Relaxed structures: I41/amd WB(001) on I4/mmm Y2BiO2(103)

10 cells of WB(001) on 3 of Y2BiO2(103), with [110] along [3-1-1]; the film is strained by +3.3% and +1.5% in the plane and −1.6% along its normal. The learned potential PET-MAD placed the film on the substrate, for up to three pairs of terminations. DFT then relaxed up to 6 Å on each side of the interface, with the rest of the substrate held and the rest of the film rigid, and the same atoms of each slab alone.

The interface (60 B, 12 Bi, 24 O, 60 W and 24 Y atoms), relaxed in r2SCAN+rVV10:
180
Lattice="1.9276 8.8509 0 -11.5655 0 0 0 0 36" pbc="T T F"
O -7.711 3.675 6.51
O -3.855 3.675 6.51
O 0 3.675 6.51
Y -9.641 4.497 7.201
Y -5.785 4.497 7.201
Y -1.93 4.497 7.201
Bi -7.725 7.44 7.319
Bi -3.87 7.44 7.319
Bi -0.015 7.44 7.319
Y -7.713 1.634 7.38
Y -3.857 1.634 7.38
Y -0.002 1.634 7.38
O -9.64 2.465 8.018
O -5.785 2.465 8.018
O -1.929 2.465 8.018
O -7.711 1.284 9.52
O -3.856 1.284 9.52
O -0.001 1.284 9.52
Bi -7.71 5.031 10.206
Bi -3.854 5.031 10.206
Bi 0.001 5.031 10.206
Y -9.641 8.012 10.217
Y -5.785 8.012 10.217
Y -1.93 8.012 10.217
Y -9.641 2.106 10.255
Y -5.786 2.106 10.255
Y -1.93 2.106 10.255
O -9.64 0.008 10.941
O -5.785 0.008 10.941
O -1.929 0.008 10.941
O -5.781 7.529 12.414
O -1.945 7.548 12.414
O -9.625 7.567 12.439
Y -1.956 5.424 13.106
Y -7.689 8.376 13.107
Y -3.868 8.354 13.11
Y -0.018 8.39 13.094
Bi -7.783 2.436 13.213
Bi -3.912 2.413 13.15
Bi 0.117 2.442 13.179
Y -5.776 5.406 13.179
Y -9.616 5.467 13.189
O -0.011 6.298 13.833
O -7.668 6.298 13.945
O -3.876 6.26 13.922
O -1.959 4.836 15.205
O -5.769 4.752 15.334
O -9.657 5.039 15.373
Y -1.799 2.712 15.916
Y -0.072 5.866 16.014
Y -5.814 2.627 16.089
Y -9.775 2.968 16.147
Y -3.835 5.451 16.089
Y -7.649 5.649 16.122
Bi -2.056 8.383 16.205
Bi -11.435 0.063 16.263
Bi -5.624 8.629 16.396
O -3.738 2.987 16.663
O -7.775 3.469 16.743
O -0.201 3.876 16.766
B -3.938 0.312 18.432
B -4.676 7.311 18.48
B -8.396 1.131 18.561
B -1.235 2.006 18.591
B -2.926 4.751 18.6
B -0.196 6.441 18.591
B -9.1 8.174 18.566
B -5.671 2.958 18.661
B -10.034 3.778 18.68
B -7.371 5.603 18.667
W -3.461 2.579 18.82
W -7.854 3.39 18.847
W -0.652 4.184 18.847
W -6.208 0.705 18.939
W -10.572 1.502 18.941
W -2.455 6.913 18.892
W 0.249 8.662 18.915
W -5.183 5.163 19.049
W -9.599 6.011 19.025
W -6.89 7.762 18.989
W -3.933 0.276 20.727
W -8.355 1.159 20.821
W -1.255 2.047 20.791
W -5.676 2.887 20.826
W -10.084 3.772 20.834
W -2.91 4.67 20.797
W -7.401 5.549 20.849
W -0.271 6.437 20.796
W -4.672 7.375 20.793
W -9.116 8.237 20.817
B -6.139 0.711 21.426
B -10.579 1.583 21.427
B -3.445 2.481 21.413
B -0.726 4.231 21.436
B -5.154 5.126 21.4
B -9.613 6.015 21.416
B -2.473 6.9 21.408
B -6.903 7.774 21.429
B 0.214 8.667 21.383
B -7.874 3.354 21.454
B -9.705 0.261 22.502
B -2.584 1.143 22.459
B -7.008 2.03 22.515
B 0.117 2.906 22.5
B -4.299 3.804 22.487
B -8.74 4.675 22.522
B -1.603 5.565 22.505
B -6.032 6.456 22.493
B 1.081 7.335 22.485
B -3.326 8.23 22.468
W -0.371 0.696 23.169
W -4.774 1.577 23.17
W -9.228 2.471 23.193
W -2.09 3.348 23.184
W -6.504 4.244 23.186
W 0.611 5.129 23.179
W -3.828 6.013 23.161
W -8.266 6.9 23.18
W -1.127 7.794 23.154
W -5.553 8.661 23.169
W -9.703 0.258 24.922
W -2.571 1.143 24.922
W -7.005 2.028 24.922
W 0.128 2.913 24.922
W -4.306 3.798 24.922
W -8.739 4.683 24.922
W -1.607 5.568 24.922
W -6.041 6.454 24.922
W 1.091 7.339 24.922
W -3.342 8.224 24.922
B -0.354 0.7 25.588
B -4.787 1.585 25.588
B -9.221 2.47 25.588
B -2.089 3.356 25.588
B -6.522 4.241 25.588
B 0.61 5.126 25.588
B -3.824 6.011 25.588
B -8.257 6.896 25.588
B -1.125 7.781 25.588
B -5.559 8.666 25.588
B -6.138 0.7 26.684
B -10.571 1.585 26.684
B -3.439 2.47 26.684
B -7.873 3.355 26.684
B -0.741 4.24 26.684
B -5.174 5.125 26.684
B -9.608 6.01 26.684
B -2.475 6.895 26.684
B -6.909 7.78 26.684
B 0.223 8.665 26.684
W -3.919 0.256 27.291
W -8.352 1.141 27.291
W -1.22 2.026 27.291
W -5.654 2.911 27.291
W -10.087 3.796 27.291
W -2.955 4.681 27.291
W -7.389 5.567 27.291
W -0.257 6.452 27.291
W -4.69 7.337 27.291
W -9.123 8.222 27.291
W -6.135 0.701 29.087
W -10.568 1.587 29.087
W -3.436 2.472 29.087
W -7.87 3.357 29.087
W -0.738 4.242 29.087
W -5.171 5.127 29.087
W -9.605 6.012 29.087
W -2.473 6.897 29.087
W -6.906 7.782 29.087
W 0.226 8.667 29.087
B -3.92 0.259 29.556
B -8.353 1.144 29.556
B -1.221 2.029 29.556
B -5.655 2.914 29.556
B -10.088 3.799 29.556
B -2.956 4.684 29.556
B -7.389 5.569 29.556
B -0.257 6.454 29.556
B -4.691 7.339 29.556
B -9.124 8.224 29.556

The strained slab of I41/amd WB(001) alone (60 B and 60 W atoms), relaxed in r2SCAN+rVV10:
120
Lattice="1.9276 8.8509 0 -11.5655 0 0 0 0 25.6" pbc="T T F"
B -3.917 0.277 7.315
B -8.351 1.162 7.315
B -1.219 2.047 7.315
B -5.652 2.932 7.315
B -10.085 3.817 7.315
B -2.953 4.702 7.315
B -7.387 5.587 7.315
B -0.255 6.472 7.315
B -4.688 7.357 7.315
B -9.122 8.242 7.315
W -6.134 0.719 7.75
W -10.567 1.604 7.75
W -3.435 2.489 7.75
W -7.869 3.374 7.75
W -0.737 4.259 7.75
W -5.17 5.144 7.75
W -9.604 6.03 7.75
W -2.471 6.915 7.75
W -6.905 7.8 7.75
W 0.227 8.685 7.75
W -3.917 0.276 9.562
W -8.351 1.162 9.562
W -1.219 2.047 9.562
W -5.652 2.932 9.562
W -10.085 3.817 9.562
W -2.953 4.702 9.562
W -7.387 5.587 9.562
W -0.255 6.472 9.562
W -4.688 7.357 9.562
W -9.122 8.242 9.562
B -6.134 0.719 10.185
B -10.567 1.604 10.185
B -3.435 2.489 10.185
B -7.869 3.374 10.185
B -0.737 4.259 10.185
B -5.17 5.144 10.185
B -9.604 6.029 10.185
B -2.472 6.915 10.185
B -6.905 7.8 10.185
B 0.227 8.685 10.185
B -9.7 0.277 11.26
B -2.568 1.162 11.26
B -7.001 2.047 11.26
B 0.131 2.932 11.26
B -4.303 3.817 11.26
B -8.736 4.702 11.26
B -1.604 5.587 11.26
B -6.038 6.472 11.26
B 1.095 7.357 11.26
B -3.339 8.242 11.26
W -0.351 0.719 11.923
W -4.785 1.604 11.923
W -9.218 2.489 11.923
W -2.086 3.374 11.923
W -6.519 4.259 11.923
W 0.613 5.144 11.923
W -3.821 6.03 11.923
W -8.254 6.915 11.923
W -1.122 7.8 11.923
W -5.556 8.685 11.923
W -9.7 0.276 13.674
W -2.568 1.161 13.674
W -7.001 2.047 13.674
W 0.131 2.932 13.674
W -4.303 3.817 13.674
W -8.736 4.702 13.674
W -1.604 5.587 13.674
W -6.038 6.472 13.674
W 1.094 7.357 13.674
W -3.339 8.242 13.674
B -0.351 0.719 14.34
B -4.784 1.604 14.34
B -9.218 2.489 14.34
B -2.086 3.374 14.34
B -6.519 4.259 14.34
B 0.613 5.144 14.34
B -3.821 6.029 14.34
B -8.254 6.915 14.34
B -1.122 7.8 14.34
B -5.556 8.685 14.34
B -6.135 0.718 15.436
B -10.568 1.603 15.436
B -3.436 2.488 15.436
B -7.87 3.373 15.436
B -0.738 4.258 15.436
B -5.171 5.144 15.436
B -9.604 6.029 15.436
B -2.472 6.914 15.436
B -6.906 7.799 15.436
B 0.226 8.684 15.436
W -3.916 0.275 16.043
W -8.349 1.16 16.043
W -1.217 2.045 16.043
W -5.651 2.93 16.043
W -10.084 3.815 16.043
W -2.952 4.7 16.043
W -7.386 5.585 16.043
W -0.253 6.47 16.043
W -4.687 7.355 16.043
W -9.12 8.241 16.043
W -6.132 0.72 17.839
W -10.565 1.605 17.839
W -3.433 2.49 17.839
W -7.867 3.375 17.839
W -0.735 4.26 17.839
W -5.168 5.146 17.839
W -9.601 6.031 17.839
W -2.469 6.916 17.839
W -6.903 7.801 17.839
W 0.229 8.686 17.839
B -3.917 0.277 18.308
B -8.35 1.162 18.308
B -1.218 2.047 18.308
B -5.652 2.932 18.308
B -10.085 3.817 18.308
B -2.953 4.703 18.308
B -7.386 5.588 18.308
B -0.254 6.473 18.308
B -4.688 7.358 18.308
B -9.121 8.243 18.308
